Relaxed structures: R-3m Ge4As2Te7(0001) on Pm-3m BaSnO3(100)

6 cells of Ge4As2Te7(0001) on 5 of BaSnO3(100), with [1-210] along [010]; the film is strained by −0.5% and −4.2% in the plane and +2.6% along its normal. The learned potential PET-MAD placed the film on the substrate, for up to three pairs of terminations. DFT then relaxed up to 6 Å on each side of the interface, with the rest of the substrate held and the rest of the film rigid, and the same atoms of each slab alone.

The interface (12 As, 25 Ba, 24 Ge, 75 O, 25 Sn and 42 Te atoms), relaxed in r2SCAN+rVV10:
203
Lattice="4.1233 0 0 0 20.6164 0 0 0 56" pbc="T T F"
O 2.059 2.06 6.666
O 2.059 6.183 6.666
O 2.059 10.307 6.666
O 2.059 14.43 6.666
O 2.059 18.553 6.666
Ba 0.001 -0.001 6.79
Ba 0.001 4.122 6.79
Ba 0.001 8.245 6.79
Ba 0.001 12.369 6.79
Ba 0.001 16.492 6.79
O 2.062 -0.002 8.726
O 0 2.06 8.726
Sn 2.061 2.059 8.704
O 2.062 4.122 8.726
O 0 6.183 8.726
Sn 2.061 6.183 8.704
O 2.062 8.245 8.726
O 0 10.307 8.726
Sn 2.061 10.306 8.704
O 2.062 12.368 8.726
O 0 14.43 8.726
Sn 2.061 14.429 8.704
O 2.062 16.491 8.726
O 0 18.553 8.726
Sn 2.061 18.552 8.704
O 2.061 2.062 10.775
Ba 4.121 4.12 10.804
O 2.061 6.185 10.775
Ba 4.121 8.244 10.804
O 2.061 10.309 10.775
Ba 4.121 12.367 10.804
O 2.061 14.432 10.775
Ba 4.121 16.49 10.804
O 2.061 18.555 10.775
Ba 4.121 20.614 10.804
O 2.062 0 12.838
O 0 2.062 12.838
Sn 2.062 2.062 12.838
O 2.062 4.123 12.838
O 0 6.185 12.838
Sn 2.062 6.185 12.838
O 2.062 8.246 12.838
O 0 10.308 12.838
Sn 2.062 10.308 12.838
O 2.062 12.37 12.838
O 0 14.431 12.838
Sn 2.062 14.431 12.838
O 2.062 16.493 12.838
O 0 18.555 12.838
Sn 2.062 18.555 12.838
Ba 0 0 14.9
O 2.062 2.062 14.9
Ba 0 4.123 14.9
O 2.062 6.185 14.9
Ba 0 8.246 14.9
O 2.062 10.308 14.9
Ba 0 12.37 14.9
O 2.062 14.431 14.9
Ba 0 16.493 14.9
O 2.062 18.555 14.9
O 2.062 0 16.962
O 0 2.062 16.962
Sn 2.062 2.062 16.962
O 2.062 4.123 16.962
O 0 6.185 16.962
Sn 2.062 6.185 16.962
O 2.062 8.246 16.962
O 0 10.308 16.962
Sn 2.062 10.308 16.962
O 2.062 12.37 16.962
O 0 14.431 16.962
Sn 2.062 14.431 16.962
O 2.062 16.493 16.962
O 0 18.555 16.962
Sn 2.062 18.555 16.962
Ba 0 0 19.023
O 2.062 2.062 19.023
Ba 0 4.123 19.023
O 2.062 6.185 19.023
Ba 0 8.246 19.023
O 2.062 10.308 19.023
Ba 0 12.37 19.023
O 2.062 14.431 19.023
Ba 0 16.493 19.023
O 2.062 18.555 19.023
O 2.063 -0.001 21.076
O 0 2.058 21.084
Sn 2.062 2.061 21.081
O 2.063 4.121 21.082
O 0.004 6.191 21.078
Sn 2.065 6.184 21.079
O 2.062 8.251 21.087
Sn 2.059 10.307 21.084
O 4.12 10.314 21.095
O 2.06 12.368 21.085
Sn 2.061 14.429 21.075
O 4.123 14.428 21.086
O 2.064 16.491 21.085
O 0.004 18.549 21.081
Sn 2.065 18.558 21.074
O 2.056 2.042 23.142
O 2.077 6.189 23.131
O 2.059 14.418 23.134
O 2.075 18.564 23.13
Ba 0.005 0.012 23.185
Ba 0.005 4.119 23.187
Ba 0.001 8.236 23.188
O 2.05 10.325 23.155
Ba 4.117 12.362 23.185
Ba 0.006 16.5 23.166
Sn 2.059 14.438 25.145
O 2.08 16.496 25.137
Sn 2.075 18.556 25.147
Sn 2.066 2.065 25.175
O 4.115 2.059 25.178
O 2.068 4.122 25.152
O 0.021 6.193 25.17
Sn 2.071 6.177 25.16
O 2.063 8.241 25.164
Sn 2.051 10.302 25.181
O 2.042 12.379 25.203
O 4.119 14.442 25.205
O 0.02 18.527 25.184
O 2.062 20.607 25.202
O 4.104 10.32 25.252
Te 1.164 2.241 28.138
Te 3.031 5.79 28.105
Te 1.075 9.254 28.072
Te 3.16 12.611 28.173
Te 1.048 15.963 28.188
Te 3.139 19.437 28.162
As 1.227 4.527 29.674
As 2.848 8.022 29.687
As 0.938 11.433 29.724
As 0.938 18.242 29.722
As 2.908 1.049 29.772
As 2.993 14.825 29.763
Te 1.09 0.051 31.628
Te 3.091 3.508 31.588
Te 1.094 6.928 31.59
Te 3.152 10.38 31.651
Te 1.071 13.817 31.681
Te 3.14 17.253 31.661
Ge 0.966 2.386 33.344
Ge 3.027 5.822 33.344
Ge 0.966 9.259 33.344
Ge 3.027 12.695 33.344
Ge 0.966 16.131 33.344
Ge 3.027 19.567 33.344
Te 3.165 1.242 35.197
Te 1.104 4.678 35.197
Te 3.165 8.114 35.197
Te 1.104 11.55 35.197
Te 3.165 14.987 35.197
Te 1.104 18.423 35.197
Ge 0.966 0.099 36.939
Ge 3.028 3.534 36.939
Ge 0.966 6.971 36.939
Ge 3.028 10.407 36.939
Ge 0.966 13.843 36.939
Ge 3.028 17.279 36.939
Te 1.108 2.394 38.766
Te 3.17 5.83 38.766
Te 1.108 9.266 38.766
Te 3.17 12.702 38.766
Te 1.108 16.138 38.766
Te 3.17 19.574 38.766
Ge 3.027 1.241 40.549
Ge 0.966 4.677 40.549
Ge 3.027 8.113 40.549
Ge 0.966 11.549 40.549
Ge 3.027 14.985 40.549
Ge 0.966 18.421 40.549
Te 1.109 0.11 42.325
Te 3.171 3.546 42.325
Te 1.109 6.982 42.325
Te 3.171 10.418 42.325
Te 1.109 13.854 42.325
Te 3.171 17.29 42.325
Ge 0.963 2.388 44.14
Ge 3.025 5.824 44.14
Ge 0.963 9.261 44.14
Ge 3.025 12.697 44.14
Ge 0.963 16.133 44.14
Ge 3.025 19.569 44.14
Te 3.147 1.296 45.856
Te 1.085 4.732 45.856
Te 3.147 8.168 45.856
Te 1.085 11.604 45.856
Te 3.147 15.04 45.856
Te 1.085 18.476 45.856
As 0.958 0.183 47.72
As 3.02 3.619 47.72
As 0.958 7.055 47.72
As 3.02 10.491 47.72
As 0.958 13.927 47.72
As 3.02 17.363 47.72
Te 1.089 2.502 49.31
Te 3.15 5.938 49.31
Te 1.089 9.374 49.31
Te 3.15 12.81 49.31
Te 1.089 16.246 49.31
Te 3.15 19.682 49.31

The strained slab of R-3m Ge4As2Te7(0001) alone (12 As, 24 Ge and 42 Te atoms), relaxed in r2SCAN+rVV10:
78
Lattice="4.1233 0 0 0 20.6164 0 0 0 34.56" pbc="T T F"
Te 1.107 2.276 6.713
Te 3.169 5.713 6.713
Te 1.107 9.15 6.711
Te 3.169 12.584 6.71
Te 1.108 16.02 6.711
Te 3.17 19.456 6.713
As 2.996 1.104 8.274
As 0.934 4.54 8.274
As 2.996 7.978 8.274
As 0.934 11.414 8.274
As 2.996 14.848 8.274
As 0.935 18.283 8.274
Te 1.104 0.05 10.166
Te 3.165 3.486 10.166
Te 1.104 6.922 10.166
Te 3.166 10.358 10.167
Te 1.104 13.794 10.167
Te 3.166 17.23 10.166
Ge 0.98 2.365 11.88
Ge 3.041 5.801 11.88
Ge 0.98 9.237 11.88
Ge 3.041 12.673 11.88
Ge 0.98 16.109 11.88
Ge 3.041 19.545 11.88
Te 3.179 1.221 13.733
Te 1.117 4.657 13.733
Te 3.179 8.093 13.733
Te 1.117 11.529 13.733
Te 3.179 14.965 13.733
Te 1.117 18.401 13.733
Ge 0.98 0.077 15.476
Ge 3.042 3.513 15.476
Ge 0.98 6.949 15.476
Ge 3.042 10.385 15.476
Ge 0.98 13.821 15.476
Ge 3.042 17.257 15.476
Te 1.122 2.372 17.303
Te 3.184 5.808 17.303
Te 1.122 9.244 17.303
Te 3.184 12.68 17.303
Te 1.122 16.116 17.303
Te 3.184 19.552 17.303
Ge 3.041 1.219 19.085
Ge 0.98 4.655 19.085
Ge 3.041 8.091 19.085
Ge 0.98 11.527 19.085
Ge 3.041 14.963 19.085
Ge 0.98 18.4 19.085
Te 1.123 0.088 20.862
Te 3.185 3.524 20.862
Te 1.123 6.96 20.862
Te 3.185 10.396 20.862
Te 1.123 13.832 20.862
Te 3.185 17.268 20.862
Ge 0.977 2.367 22.676
Ge 3.039 5.803 22.676
Ge 0.977 9.239 22.676
Ge 3.039 12.675 22.676
Ge 0.977 16.111 22.676
Ge 3.039 19.547 22.676
Te 3.161 1.274 24.392
Te 1.099 4.71 24.392
Te 3.161 8.147 24.392
Te 1.099 11.583 24.392
Te 3.161 15.019 24.392
Te 1.099 18.455 24.392
As 0.972 0.161 26.256
As 3.034 3.597 26.256
As 0.972 7.033 26.256
As 3.034 10.47 26.256
As 0.972 13.905 26.256
As 3.034 17.342 26.256
Te 1.103 2.48 27.846
Te 3.164 5.916 27.846
Te 1.103 9.352 27.846
Te 3.164 12.788 27.846
Te 1.103 16.224 27.846
Te 3.164 19.66 27.846

The interface (12 As, 25 Ba, 24 Ge, 75 O, 25 Sn and 42 Te atoms), relaxed in r2SCAN+rVV10:
203
Lattice="4.1233 0 0 0 20.6164 0 0 0 56" pbc="T T F"
O 2.064 -0.002 6.55
Sn 2.06 2.06 6.569
O 4.122 2.059 6.55
O 2.064 4.122 6.55
Sn 2.06 6.184 6.569
O 4.122 6.182 6.55
O 2.064 8.245 6.55
Sn 2.06 10.307 6.569
O 4.122 10.306 6.55
O 2.064 12.368 6.55
Sn 2.06 14.43 6.569
O 4.122 14.429 6.55
O 2.064 16.491 6.55
Sn 2.06 18.553 6.569
O 4.122 18.552 6.55
Ba 4.122 4.12 8.541
Ba 4.122 8.243 8.541
Ba 4.122 12.366 8.541
Ba 4.122 16.49 8.541
Ba 4.122 20.613 8.541
O 2.062 2.061 8.595
O 2.062 6.184 8.595
O 2.062 10.307 8.595
O 2.062 14.43 8.595
O 2.062 18.554 8.595
O 2.064 -0.002 10.652
O 0.001 2.061 10.651
Sn 2.062 2.06 10.657
O 2.064 4.122 10.652
O 0.001 6.184 10.651
Sn 2.062 6.183 10.657
O 2.064 8.245 10.652
O 0.001 10.308 10.651
Sn 2.062 10.306 10.657
O 2.064 12.368 10.652
O 0.001 14.431 10.651
Sn 2.062 14.43 10.657
O 2.064 16.491 10.652
O 0.001 18.554 10.651
Sn 2.062 18.553 10.657
Ba 0 0 12.711
O 2.062 2.062 12.711
Ba 0 4.123 12.711
O 2.062 6.185 12.711
Ba 0 8.246 12.711
O 2.062 10.308 12.711
Ba 0 12.37 12.711
O 2.062 14.431 12.711
Ba 0 16.493 12.711
O 2.062 18.555 12.711
O 2.062 0 14.773
O 0 2.062 14.773
Sn 2.062 2.062 14.773
O 2.062 4.123 14.773
O 0 6.185 14.773
Sn 2.062 6.185 14.773
O 2.062 8.246 14.773
O 0 10.308 14.773
Sn 2.062 10.308 14.773
O 2.062 12.37 14.773
O 0 14.431 14.773
Sn 2.062 14.431 14.773
O 2.062 16.493 14.773
O 0 18.555 14.773
Sn 2.062 18.555 14.773
Ba 0 0 16.835
O 2.062 2.062 16.835
Ba 0 4.123 16.835
O 2.062 6.185 16.835
Ba 0 8.246 16.835
O 2.062 10.308 16.835
Ba 0 12.37 16.835
O 2.062 14.431 16.835
Ba 0 16.493 16.835
O 2.062 18.555 16.835
O 2.062 0 18.896
O 0 2.062 18.896
Sn 2.062 2.062 18.896
O 2.062 4.123 18.896
O 0 6.185 18.896
Sn 2.062 6.185 18.896
O 2.062 8.246 18.896
O 0 10.308 18.896
Sn 2.062 10.308 18.896
O 2.062 12.37 18.896
O 0 14.431 18.896
Sn 2.062 14.431 18.896
O 2.062 16.493 18.896
O 0 18.555 18.896
Sn 2.062 18.555 18.896
Ba 0 0.001 20.937
Ba 4.122 4.12 20.935
Ba 4.122 8.249 20.933
Ba 0 12.37 20.936
Ba 4.123 16.493 20.93
O 2.062 2.067 20.958
O 2.058 6.183 20.957
O 2.062 10.303 20.956
O 2.061 14.428 20.953
O 2.062 18.562 20.954
O 2.064 0.005 23.008
O 0.002 2.068 23.008
Sn 2.063 2.062 23.036
O 2.059 4.126 23.013
Sn 2.055 6.183 23.029
O 4.117 6.182 23.01
O 2.059 8.242 23.005
O 0.001 10.303 23.001
Sn 2.062 10.31 23.032
O 2.063 12.367 23.001
Sn 2.06 14.426 23.027
O 4.122 14.426 22.993
O 2.059 16.495 22.985
O 0 18.566 22.997
Sn 2.061 18.562 23.029
Ba 0.009 4.118 24.947
Ba 4.111 8.249 24.927
Ba 4.115 16.493 24.895
Ba 4.122 0.009 24.959
Ba 0.007 12.366 24.958
O 2.065 2.064 25.075
O 2.043 6.184 25.08
O 2.068 10.309 25.069
O 2.057 14.431 25.063
O 2.062 18.559 25.069
Te 2.318 5.986 28.185
Te 0.191 2.509 28.324
Te 2.298 12.869 28.301
Te 2.281 19.719 28.27
Te 0.207 9.439 28.364
Te 0.213 16.273 28.432
As 2.134 1.35 29.859
As 4.118 4.822 29.854
As 2.135 8.208 29.86
As 0.008 11.689 29.916
As 2.142 15.091 29.933
As 0.016 18.576 29.915
Te 0.21 0.327 31.786
Te 2.294 3.759 31.775
Te 0.213 7.183 31.775
Te 2.275 10.61 31.776
Te 0.206 14.055 31.799
Te 2.272 17.498 31.768
Ge 0.091 2.633 33.499
Ge 2.152 6.069 33.499
Ge 0.091 9.505 33.499
Ge 2.152 12.941 33.499
Ge 0.091 16.377 33.499
Ge 2.152 19.813 33.499
Te 2.29 1.489 35.352
Te 0.229 4.925 35.352
Te 2.29 8.361 35.352
Te 0.229 11.797 35.352
Te 2.29 15.233 35.352
Te 0.229 18.669 35.352
Ge 0.091 0.345 37.094
Ge 2.152 3.781 37.094
Ge 0.091 7.217 37.094
Ge 2.152 10.653 37.094
Ge 0.091 14.089 37.094
Ge 2.152 17.525 37.094
Te 0.233 2.64 38.921
Te 2.295 6.076 38.921
Te 0.233 9.512 38.921
Te 2.295 12.948 38.921
Te 0.233 16.384 38.921
Te 2.295 19.82 38.921
Ge 2.152 1.487 40.704
Ge 0.09 4.923 40.704
Ge 2.152 8.359 40.704
Ge 0.09 11.795 40.704
Ge 2.152 15.231 40.704
Ge 0.09 18.668 40.704
Te 0.234 0.356 42.48
Te 2.296 3.792 42.48
Te 0.234 7.228 42.48
Te 2.296 10.664 42.48
Te 0.234 14.1 42.48
Te 2.296 17.536 42.48
Ge 0.088 2.635 44.295
Ge 2.15 6.071 44.295
Ge 0.088 9.507 44.295
Ge 2.15 12.943 44.295
Ge 0.088 16.379 44.295
Ge 2.15 19.815 44.295
Te 2.272 1.542 46.011
Te 0.21 4.978 46.011
Te 2.272 8.415 46.011
Te 0.21 11.851 46.011
Te 2.272 15.287 46.011
Te 0.21 18.723 46.011
As 0.083 0.429 47.875
As 2.145 3.865 47.875
As 0.083 7.301 47.875
As 2.145 10.737 47.875
As 0.083 14.173 47.875
As 2.145 17.61 47.875
Te 0.213 2.748 49.465
Te 2.275 6.184 49.465
Te 0.213 9.62 49.465
Te 2.275 13.056 49.465
Te 0.213 16.492 49.465
Te 2.275 19.928 49.465
